Relaxed structures: P63/mmc NiAs(10-10) on R-3c InF3(0001)

5 cells of NiAs(10-10) on 4 of InF3(0001), with [0001] along [11-20]; the film is strained by +1.7% and −2.0% in the plane and +0.3% along its normal. The learned potential PET-MAD placed the film on the substrate, for up to three pairs of terminations. DFT then relaxed up to 6 Å on each side of the interface, with the rest of the substrate held and the rest of the film rigid, and the same atoms of each slab alone.

The interface (40 As, 96 F, 32 In and 40 Ni atoms), relaxed in r2SCAN+rVV10:
208
Lattice="-2.5413 4.4017 0 -15.2481 -8.8035 0 0 0 44.8" pbc="T T F"
F -15.198 -4.46 7.085
F -7.574 -0.059 7.085
F -9.708 -3.313 7.187
F -10.42 -0.824 7.191
F -2.084 1.088 7.187
F -2.796 3.577 7.191
F -14.5 -6.944 7.344
F -12.957 -2.615 7.324
F -6.876 -2.542 7.344
F -5.333 1.786 7.324
F -11.975 -5.168 7.501
F -4.351 -0.766 7.501
In -16.285 -6.056 7.937
In -8.661 -1.655 7.937
In -9.869 -5.178 8.035
In -2.245 -0.776 8.035
In -12.525 -7.075 8.091
In -4.901 -2.673 8.091
F -16.228 -4.487 9.438
F -8.604 -0.086 9.438
F -13.493 -5.939 9.625
F -8.502 -2.934 9.597
F -5.869 -1.537 9.625
F -11.072 -1.382 9.584
F -0.878 1.467 9.597
F -3.448 3.019 9.584
F -10.898 -4.428 9.731
F -13.74 -3.006 9.703
F -3.274 -0.027 9.731
F -6.116 1.396 9.703
In -12.685 -4.416 10.809
In -5.061 -0.015 10.809
In -7.638 -4.381 10.855
In -0.014 0.021 10.855
F -14.38 -7.372 12.057
F -11.901 -5.869 12.057
F -14.38 -4.366 12.057
F -9.297 -4.366 12.057
F -11.839 -2.97 12.057
F -6.756 -2.97 12.057
F -9.36 -1.467 12.057
F -4.277 -1.467 12.057
F -6.756 0.036 12.057
F -1.673 0.036 12.057
F -4.215 1.431 12.057
F -1.736 2.934 12.057
In -12.707 -7.336 13.292
In -10.165 -2.934 13.292
In -5.083 -2.934 13.292
In -2.541 1.467 13.292
F -13.575 -5.905 14.527
F -16.054 -4.402 14.527
F -10.971 -4.402 14.527
F -13.575 -2.898 14.527
F -8.492 -2.899 14.527
F -11.033 -1.503 14.527
F -5.951 -1.503 14.527
F -8.43 0 14.527
F -3.347 0 14.527
F -5.951 1.503 14.527
F -0.868 1.503 14.527
F -3.409 2.898 14.527
In -15.248 -5.869 15.762
In -10.165 -5.869 15.762
In -7.624 -1.467 15.762
In -2.541 -1.467 15.762
F -14.443 -7.336 16.997
F -16.922 -5.833 16.997
F -11.839 -5.833 16.997
F -14.38 -4.438 16.997
F -9.297 -4.438 16.997
F -11.901 -2.934 16.997
F -6.819 -2.934 16.997
F -9.297 -1.431 16.997
F -4.215 -1.431 16.997
F -6.756 -0.036 16.997
F -1.673 -0.036 16.997
F -4.277 1.467 16.997
In -12.707 -4.402 18.232
In -7.624 -4.402 18.232
In -5.083 0 18.232
In 0 0 18.232
F -13.512 -5.869 19.467
F -16.116 -4.366 19.467
F -11.033 -4.366 19.467
F -13.575 -2.97 19.467
F -8.492 -2.97 19.467
F -10.971 -1.467 19.467
F -5.888 -1.467 19.467
F -8.492 0.036 19.467
F -3.409 0.036 19.467
F -5.951 1.431 19.467
F -0.868 1.431 19.467
F -3.347 2.934 19.467
In -12.747 -7.351 20.734
In -10.143 -2.929 20.679
In -7.632 1.458 20.708
In -2.527 1.482 20.689
F -11.828 -5.819 21.735
F -4.051 -1.42 21.656
F -9.239 -4.43 21.801
F -11.899 -2.957 21.764
F -6.865 -2.884 21.76
F -1.577 0.054 21.877
F -4.186 1.528 21.915
F -14.727 -4.527 21.965
F -7.094 -0.023 22.047
F -14.375 -7.226 22.094
F -9.426 -1.648 22.18
F -1.783 2.728 22.23
In -12.682 -1.466 22.941
In -2.519 -1.345 23.025
In -7.63 -1.672 23.259
In -15.34 -5.928 23.424
F -5.573 -1.521 23.759
F -13.857 -2.931 23.905
F -11.037 -4.344 23.974
F -5.896 1.546 24.107
F -3.413 0.09 24.238
F -13.576 -5.646 24.47
F -8.123 -3.196 24.484
F -16.157 -4.298 24.614
F -11.554 -1.973 24.595
F -3.668 3.08 24.66
F -7.501 -0.446 24.977
F -15.946 -7.021 25.138
In -12.606 -3.916 25.237
In -5.296 -0.074 25.236
As -16.043 -3.778 26.523
As -10.141 -0.279 26.515
As -10.847 -5.739 26.64
As -4.985 -2.499 26.596
As -4.127 3.245 26.57
Ni -15.772 -7.621 27.149
Ni -13.842 -3.518 27.477
Ni -5.38 1.347 27.471
Ni -12.999 -6.024 27.643
Ni -3.733 -0.67 27.555
Ni -9.544 -4.054 27.714
Ni -7.131 -2.672 27.707
Ni -11.403 -2.085 27.709
Ni -7.945 -0.106 27.716
Ni -2.042 3.325 27.651
As -15.1 -5.646 28.443
As -2.878 1.3 28.413
As -9.172 -1.94 28.496
As -11.861 -4.164 28.602
As -5.881 -0.723 28.559
As -0.239 0.253 29.441
As -14.811 -2.761 29.58
As -5.601 2.542 29.555
As -9.252 -5.282 29.689
As -6.199 -3.518 29.679
Ni -3.424 2.5 30.519
Ni -14.427 -6.777 30.627
Ni -15.845 -4.665 30.556
Ni -8.368 -3.289 30.604
Ni -12.654 -2.891 30.624
Ni -2.321 0.206 30.617
Ni -6.574 0.616 30.62
Ni -11.418 -5.126 30.697
Ni -5.246 -1.562 30.679
Ni -9.633 -1.098 30.697
As -13.565 -4.852 31.676
As -10.515 -3.091 31.676
As -7.466 -1.331 31.676
As -4.416 0.43 31.676
As -1.367 2.191 31.676
As -13.819 -7.935 32.687
As -10.769 -6.174 32.687
As -7.72 -4.413 32.687
As -4.67 -2.652 32.687
As -1.621 -0.892 32.687
Ni -12.926 -5.959 33.734
Ni -9.876 -4.199 33.734
Ni -14.204 -3.745 33.733
Ni -6.827 -2.438 33.734
Ni -11.154 -1.984 33.733
Ni -3.777 -0.677 33.734
Ni -8.105 -0.224 33.733
Ni -0.727 1.083 33.734
Ni -5.055 1.537 33.733
Ni -2.005 3.298 33.733
As -15.09 -5.732 34.714
As -12.04 -3.972 34.714
As -8.991 -2.211 34.714
As -5.941 -0.45 34.714
As -2.891 1.311 34.714
As -12.296 -7.059 35.878
As -9.246 -5.298 35.878
As -6.197 -3.537 35.878
As -3.147 -1.777 35.878
As -0.097 -0.016 35.878
Ni -14.48 -6.798 36.689
Ni -11.43 -5.038 36.689
Ni -15.701 -4.678 36.695
Ni -8.381 -3.277 36.689
Ni -12.652 -2.918 36.695
Ni -5.331 -1.516 36.689
Ni -9.602 -1.157 36.695
Ni -2.281 0.244 36.689
Ni -6.552 0.604 36.695
Ni -3.503 2.365 36.695
As -13.563 -4.859 37.778
As -10.514 -3.098 37.778
As -7.464 -1.337 37.778
As -4.414 0.423 37.778
As -1.365 2.184 37.778

The strained slab of P63/mmc NiAs(10-10) alone (40 As and 40 Ni atoms), relaxed in r2SCAN+rVV10:
80
Lattice="-2.5413 4.4017 0 -15.2481 -8.8035 0 0 0 25.6" pbc="T T F"
As -13.966 -7.631 7.156
As -7.949 -4.249 7.193
As -4.688 -2.657 7.242
As -13.204 -2.091 7.157
As -3.968 3.327 7.192
Ni -12.648 -5.856 8.292
Ni -16.978 -5.288 8.283
Ni -10.188 -4.432 8.282
Ni -14.522 -3.867 8.292
Ni -6.76 -2.476 8.309
Ni -11.033 -1.861 8.307
Ni -3.571 -0.561 8.273
Ni -8.34 -0.354 8.274
Ni -0.89 0.94 8.305
Ni -5.159 1.558 8.31
As -5.958 -0.46 9.045
As -14.919 -5.985 9.089
As -12.25 -3.738 9.089
As -8.961 -2.479 9.073
As -2.958 1.566 9.075
As -12.312 -7.061 10.287
As -9.282 -5.268 10.282
As -3.224 -1.683 10.27
As -0.096 -0.048 10.282
As -8.694 0.766 10.27
Ni -14.478 -6.849 11.3
Ni -11.437 -5.073 11.259
Ni -15.73 -4.646 11.257
Ni -8.328 -3.306 11.276
Ni -12.688 -2.87 11.299
Ni -5.384 -1.586 11.265
Ni -9.67 -1.153 11.277
Ni -2.249 0.238 11.278
Ni -6.535 0.669 11.266
Ni -3.589 2.392 11.277
As -13.584 -4.858 12.307
As -10.534 -3.098 12.307
As -7.484 -1.337 12.307
As -4.435 0.424 12.307
As -1.385 2.184 12.307
As -13.838 -7.941 13.318
As -10.788 -6.18 13.318
As -7.738 -4.42 13.318
As -4.689 -2.659 13.318
As -1.639 -0.898 13.318
Ni -12.944 -5.966 14.365
Ni -9.895 -4.205 14.365
Ni -14.222 -3.751 14.364
Ni -6.845 -2.444 14.365
Ni -11.173 -1.991 14.364
Ni -3.796 -0.684 14.365
Ni -8.123 -0.23 14.364
Ni -0.746 1.077 14.365
Ni -5.074 1.531 14.364
Ni -2.024 3.291 14.364
As -15.108 -5.739 15.345
As -12.059 -3.978 15.345
As -9.009 -2.217 15.345
As -5.96 -0.457 15.345
As -2.91 1.304 15.345
As -12.314 -7.065 16.509
As -9.265 -5.304 16.509
As -6.215 -3.544 16.509
As -3.165 -1.783 16.509
As -0.116 -0.022 16.509
Ni -14.498 -6.805 17.32
Ni -11.449 -5.044 17.32
Ni -15.72 -4.685 17.326
Ni -8.399 -3.283 17.32
Ni -12.67 -2.924 17.326
Ni -5.349 -1.523 17.32
Ni -9.621 -1.163 17.326
Ni -2.3 0.238 17.32
Ni -6.571 0.597 17.326
Ni -3.521 2.358 17.326
As -13.582 -4.865 18.409
As -10.532 -3.105 18.409
As -7.483 -1.344 18.409
As -4.433 0.417 18.409
As -1.383 2.178 18.409
